Relaxed structures: P-6m2 NbN(10-11) on F-43m ZnS(110)

7 cells of NbN(10-11) on 4 of ZnS(110), with [10-1-2] along [1-10]; the film is strained by +4.1% and −1.2% in the plane and −0.7% along its normal. The learned potential PET-MAD placed the film on the substrate, for up to three pairs of terminations. DFT then relaxed up to 6 Å on each side of the interface, with the rest of the substrate held and the rest of the film rigid, and the same atoms of each slab alone.

The interface (49 N, 49 Nb, 40 S and 40 Zn atoms), relaxed in r2SCAN+rVV10:
178
Lattice="-7.595 0 0 -3.7975 -10.7409 0 0 0 44.8" pbc="T T F"
S -7.597 -6.62 6.944
S -3.799 -6.62 6.944
S -7.597 -1.25 6.944
S -3.799 -1.25 6.944
Zn -9.497 -7.673 7.51
Zn -5.699 -7.673 7.51
Zn -5.699 -2.303 7.51
Zn -1.902 -2.303 7.51
Zn -7.593 -5.375 8.884
Zn -3.796 -5.375 8.884
Zn -7.593 -0.004 8.884
Zn -3.796 -0.004 8.884
S -9.493 -9.398 8.986
S -5.695 -9.398 8.986
S -5.695 -4.027 8.986
S -1.898 -4.027 8.986
S -7.594 -6.694 10.843
S -3.796 -6.694 10.843
S -7.594 -1.323 10.843
S -3.796 -1.323 10.843
Zn -9.493 -8.045 10.892
Zn -5.695 -8.045 10.892
Zn -5.695 -2.675 10.892
Zn -1.898 -2.675 10.892
S -9.494 -9.398 12.763
S -5.696 -9.398 12.763
Zn -7.595 -5.37 12.763
Zn -3.798 -5.37 12.763
S -5.696 -4.028 12.763
S -1.899 -4.028 12.763
Zn -3.798 0 12.763
Zn 0 0 12.763
Zn -9.494 -8.056 14.662
Zn -5.696 -8.056 14.662
S -7.595 -6.713 14.662
S -3.798 -6.713 14.662
Zn -5.696 -2.685 14.662
Zn -1.899 -2.685 14.662
S -7.595 -1.343 14.662
S -3.798 -1.343 14.662
S -9.494 -9.398 16.56
S -5.696 -9.398 16.56
Zn -7.595 -5.37 16.56
Zn -3.798 -5.37 16.56
S -5.696 -4.028 16.56
S -1.899 -4.028 16.56
Zn -3.798 0 16.56
Zn 0 0 16.56
Zn -9.494 -8.056 18.459
Zn -5.696 -8.056 18.459
S -7.595 -6.713 18.459
S -3.798 -6.713 18.459
Zn -5.696 -2.685 18.459
Zn -1.899 -2.685 18.459
S -7.595 -1.343 18.459
S -3.798 -1.343 18.459
Zn -11.364 -10.685 20.303
Zn -7.647 -10.726 20.324
S -5.697 -4.087 20.312
S -5.727 -9.431 20.35
S -9.486 -9.344 20.371
Zn -7.609 -5.378 20.36
Zn -3.809 -5.395 20.379
S -1.919 -4.033 20.418
S -7.482 -1.366 22.075
S -3.846 -6.84 22.218
Zn -5.694 -2.853 22.241
Zn -1.909 -2.49 22.172
S -3.907 -1.347 22.171
Zn -5.767 -8.264 22.345
Zn -9.441 -7.999 22.25
S -7.529 -6.642 22.293
Zn -7.229 -0.288 24.135
S -5.521 -9.829 24.224
Zn -8.327 -5.642 24.299
S -5.494 -3.976 24.328
Zn -4.5 -0.706 24.302
S -9.047 -8.631 24.435
Zn -4.565 -6.587 24.367
S -1.613 -2.708 24.452
Nb -2.126 -0.933 26.237
Nb -9.588 -10.187 26.297
Nb -5.797 -8.506 26.32
Nb -9.594 -7.082 26.329
Nb -5.791 -2.406 26.309
Nb -5.842 -5.492 26.372
Nb -2.002 -4.084 26.351
N -3.685 -8.584 26.73
N -3.644 -5.532 26.745
N -7.501 -0.931 26.71
N -7.445 -10.137 26.782
N -7.414 -7.05 26.777
N -7.475 -4.01 26.782
N -3.682 -2.449 26.776
Nb -4.163 -10.142 28.178
Nb -7.937 -8.603 28.215
Nb -4.146 -7.066 28.219
Nb -7.948 -5.533 28.243
Nb -4.152 -3.985 28.216
Nb -7.963 -2.448 28.192
Nb -4.155 -0.921 28.224
N -9.582 -10.143 28.54
N -5.771 -8.603 28.528
N -9.573 -7.079 28.534
N -1.988 -3.989 28.548
N -5.786 -2.455 28.523
N -1.983 -0.931 28.515
N -5.774 -5.527 28.55
Nb -6.282 -10.137 30.115
Nb -10.086 -8.609 30.113
Nb -6.284 -7.071 30.128
Nb -2.492 -5.528 30.126
Nb -6.289 -3.99 30.119
Nb -2.489 -2.457 30.117
Nb -6.297 -0.923 30.113
N -4.109 -10.138 30.426
N -7.906 -8.606 30.434
N -4.106 -7.069 30.437
N -7.908 -5.533 30.445
N -4.111 -3.991 30.439
N -7.908 -2.46 30.429
N -4.111 -0.927 30.441
Nb -8.426 -10.136 32.007
Nb -4.629 -8.601 32.007
Nb -8.426 -7.067 32.007
Nb -4.629 -5.532 32.007
Nb -8.426 -3.998 32.007
Nb -4.629 -2.464 32.007
Nb -0.831 -0.929 32.007
N -6.241 -10.135 32.332
N -10.039 -8.601 32.332
N -6.241 -7.066 32.332
N -2.444 -5.532 32.332
N -6.241 -3.998 32.332
N -2.444 -2.463 32.332
N -6.241 -0.929 32.332
Nb -10.559 -10.137 33.9
Nb -6.762 -8.603 33.9
Nb -2.964 -7.069 33.9
Nb -6.762 -5.534 33.9
Nb -2.964 -4 33.9
Nb -6.762 -2.465 33.9
Nb -2.964 -0.931 33.9
N -8.369 -10.136 34.22
N -4.572 -8.602 34.22
N -8.369 -7.067 34.22
N -4.572 -5.533 34.22
N -8.369 -3.999 34.22
N -4.572 -2.464 34.22
N -0.774 -0.93 34.22
Nb -5.082 -10.138 35.816
Nb -8.88 -8.603 35.816
Nb -5.082 -7.069 35.816
Nb -8.88 -5.534 35.816
Nb -5.082 -4 35.816
Nb -1.285 -2.466 35.816
Nb -5.082 -0.931 35.816
N -10.505 -10.139 36.122
N -6.708 -8.604 36.122
N -2.91 -7.07 36.122
N -6.708 -5.536 36.122
N -2.91 -4.001 36.122
N -6.708 -2.467 36.122
N -2.91 -0.932 36.122
Nb -7.293 -10.14 37.682
Nb -3.495 -8.606 37.682
Nb -7.293 -7.072 37.682
Nb -3.495 -5.537 37.682
Nb -7.293 -4.003 37.682
Nb -3.495 -2.468 37.682
Nb -7.293 -0.934 37.682
N -4.92 -10.138 37.937
N -8.718 -8.603 37.937
N -4.92 -7.069 37.937
N -8.718 -5.534 37.937
N -4.92 -4 37.937
N -1.123 -2.466 37.937
N -4.921 -0.931 37.937

The strained slab of P-6m2 NbN(10-11) alone (49 N and 49 Nb atoms), relaxed in r2SCAN+rVV10:
98
Lattice="-7.595 0 0 -3.7975 -10.7409 0 0 0 25.6" pbc="T T F"
Nb -9.615 -10.163 7.006
Nb -5.817 -8.629 7.006
Nb -9.615 -7.094 7.006
Nb -5.818 -5.56 7.006
Nb -2.02 -4.026 7.006
Nb -5.818 -2.491 7.006
Nb -2.02 -0.957 7.006
N -7.513 -10.162 7.339
N -3.716 -8.627 7.339
N -7.513 -7.093 7.339
N -3.716 -5.558 7.339
N -7.513 -4.024 7.339
N -3.716 -2.49 7.339
N -7.513 -0.955 7.339
Nb -4.19 -10.166 8.848
Nb -7.988 -8.632 8.848
Nb -4.19 -7.097 8.848
Nb -7.987 -5.563 8.848
Nb -4.19 -4.028 8.848
Nb -7.987 -2.494 8.848
Nb -4.19 -0.96 8.848
N -9.618 -10.167 9.163
N -5.82 -8.632 9.163
N -9.617 -7.098 9.163
N -5.82 -5.563 9.163
N -2.023 -4.029 9.163
N -5.82 -2.494 9.163
N -2.022 -0.96 9.163
Nb -6.324 -10.166 10.753
Nb -10.121 -8.632 10.753
Nb -6.324 -7.097 10.753
Nb -2.526 -5.563 10.753
Nb -6.324 -4.028 10.753
Nb -2.526 -2.494 10.753
Nb -6.323 -0.96 10.753
N -4.147 -10.167 11.074
N -7.944 -8.632 11.073
N -4.147 -7.098 11.074
N -7.944 -5.564 11.074
N -4.147 -4.029 11.074
N -7.944 -2.495 11.074
N -4.147 -0.96 11.074
Nb -8.466 -10.168 12.642
Nb -4.669 -8.634 12.642
Nb -8.466 -7.099 12.642
Nb -4.669 -5.565 12.642
Nb -8.466 -4.031 12.642
Nb -4.669 -2.496 12.642
Nb -0.871 -0.962 12.642
N -6.281 -10.168 12.967
N -10.079 -8.633 12.967
N -6.281 -7.099 12.967
N -2.484 -5.564 12.967
N -6.281 -4.03 12.967
N -2.484 -2.496 12.967
N -6.281 -0.961 12.967
Nb -10.599 -10.17 14.535
Nb -6.802 -8.636 14.535
Nb -3.004 -7.101 14.535
Nb -6.802 -5.567 14.535
Nb -3.004 -4.032 14.535
Nb -6.802 -2.498 14.535
Nb -3.004 -0.964 14.535
N -8.409 -10.169 14.855
N -4.612 -8.634 14.855
N -8.409 -7.1 14.855
N -4.612 -5.566 14.855
N -8.41 -4.031 14.855
N -4.612 -2.497 14.855
N -0.814 -0.962 14.855
Nb -5.122 -10.17 16.452
Nb -8.92 -8.636 16.452
Nb -5.122 -7.101 16.452
Nb -8.92 -5.567 16.452
Nb -5.122 -4.032 16.452
Nb -1.325 -2.498 16.452
Nb -5.122 -0.964 16.452
N -10.545 -10.171 16.757
N -6.748 -8.637 16.757
N -2.95 -7.103 16.757
N -6.748 -5.568 16.757
N -2.95 -4.034 16.757
N -6.748 -2.499 16.757
N -2.95 -0.965 16.757
Nb -7.333 -10.173 18.317
Nb -3.535 -8.638 18.317
Nb -7.333 -7.104 18.317
Nb -3.535 -5.57 18.317
Nb -7.333 -4.035 18.317
Nb -3.535 -2.501 18.317
Nb -7.333 -0.966 18.317
N -4.961 -10.17 18.572
N -8.758 -8.636 18.572
N -4.961 -7.101 18.572
N -8.758 -5.567 18.572
N -4.961 -4.032 18.572
N -1.163 -2.498 18.572
N -4.961 -0.964 18.572
